Relaxed structures from a DFT study of gaseous AlHEt2; name: diethylhydridoaluminium

They can include metastable forms and fragments. An ion may have rearranged or come apart. Learned potentials proposed many of the starting structures.

The cation of AlHEt2 (1 Al, 4 C and 11 H atoms, charge +1, doublet), relaxed in ωB97X-D3(BJ):
16
pbc="F F F"
Al 0.313 -0.727 -1.213
H 0.35 -2.077 -1.998
C 0.572 1.965 0.061
C 1.212 0.944 -0.887
H -0.396 2.327 -0.319
H 1.221 2.846 0.177
H 0.411 1.553 1.069
H 1.382 1.381 -1.89
H 2.218 0.644 -0.53
C -0.634 -1.551 1.172
C -1.431 -0.841 0.125
H -0.211 -2.514 0.836
H -1.342 -1.816 1.988
H 0.14 -0.921 1.64
H -2.106 -1.427 -0.517
H -1.7 0.211 0.285

The anion of AlHEt2 (1 Al, 4 C and 11 H atoms, charge -1, doublet), relaxed in ωB97X-D3(BJ):
16
pbc="F F F"
Al -1.098 -0.325 -0.249
H -2.466 -0.44 0.66
C 0.483 1.811 -1.66
C -0.811 1.574 -0.871
H 0.642 2.866 -1.963
H 0.502 1.202 -2.582
H 1.369 1.509 -1.073
H -1.682 1.914 -1.465
H -0.808 2.209 0.04
C 0.362 -2.3 1.504
C 0.501 -0.931 0.827
H 0.229 -3.1 0.754
H 1.231 -2.585 2.133
H -0.532 -2.333 2.153
H 1.408 -0.918 0.192
H 0.669 -0.152 1.601
